Relaxed structures: BaCoF6

In BaCoF6, every Ba atom was replaced by Ca or Sr. Each began in the structure of BaCoF6, and the atoms and the lattice relaxed within its symmetry.

BaCoF6 (R-3m), spin-polarized, relaxed in PBEsol (doubtful):
{"group": "R-3m", "cell": {"a": 7.297, "c": 6.935}, "sites": [["Ba", "3a", 0, 0, 0], ["Co", "3b", 0, 0, 0.5], ["F", "18h", 0.1063, 0.5531, 0.3201]]}

BaCoF6 (R-3m), spin-polarized, relaxed in r2SCAN+rVV10:
{"group": "R-3m", "cell": {"a": 7.334, "c": 7.069}, "sites": [["Ba", "3a", 0, 0, 0], ["Co", "3b", 0, 0, 0.5], ["F", "18h", 0.1005, 0.5503, 0.3232]]}

BaCoF6 (R-3m), spin-polarized, relaxed in HSE06:
{"group": "R-3m", "cell": {"a": 7.436, "c": 7.164}, "sites": [["Ba", "3a", 0, 0, 0], ["Co", "3b", 0, 0, 0.5], ["F", "18h", 0.1049, 0.5524, 0.3205]]}

CaCoF6 (R-3m), spin-polarized, unstable to distortion according to a learned potential, relaxed in PBEsol (doubtful):
{"group": "R-3m", "cell": {"a": 6.956, "c": 6.418}, "sites": [["Ca", "3a", 0, 0, 0], ["Co", "3b", 0, 0, 0.5], ["F", "18h", 0.0991, 0.5495, 0.3357]]}

SrCoF6 (R-3m), spin-polarized, relaxed in PBEsol (doubtful):
{"group": "R-3m", "cell": {"a": 7.09, "c": 6.639}, "sites": [["Co", "3b", 0, 0, 0.5], ["F", "18h", 0.1015, 0.5507, 0.3286], ["Sr", "3a", 0, 0, 0]]}

SrCoF6 (R-3m), spin-polarized, relaxed in r2SCAN+rVV10:
{"group": "R-3m", "cell": {"a": 7.086, "c": 6.827}, "sites": [["Co", "3b", 0, 0, 0.5], ["F", "18h", 0.0941, 0.547, 0.3298], ["Sr", "3a", 0, 0, 0]]}

CaCoF6 (R-3m), held on the lattice of BaCoF6, spin-polarized, relaxed in r2SCAN:
{"group": "R-3m", "cell": {"a": 7.385, "c": 7.114}, "sites": [["Ca", "3a", 0, 0, 0], ["Co", "3b", 0, 0, 0.5], ["F", "18h", 0.1013, 0.5506, 0.3263]]}

CaCoF6 (R-3m), held on the lattice of BaCoF6, spin-polarized, relaxed in PBEsol (doubtful):
{"group": "R-3m", "cell": {"a": 7.297, "c": 6.935}, "sites": [["Ca", "3a", 0, 0, 0], ["Co", "3b", 0, 0, 0.5], ["F", "18h", 0.1082, 0.5541, 0.3264]]}

CaCoF6 (R-3m), held on the lattice of BaCoF6, spin-polarized, relaxed in HSE06:
{"group": "R-3m", "cell": {"a": 7.437, "c": 7.163}, "sites": [["Ca", "3a", 0, 0, 0], ["Co", "3b", 0, 0, 0.5], ["F", "18h", 0.1049, 0.5525, 0.3242]]}
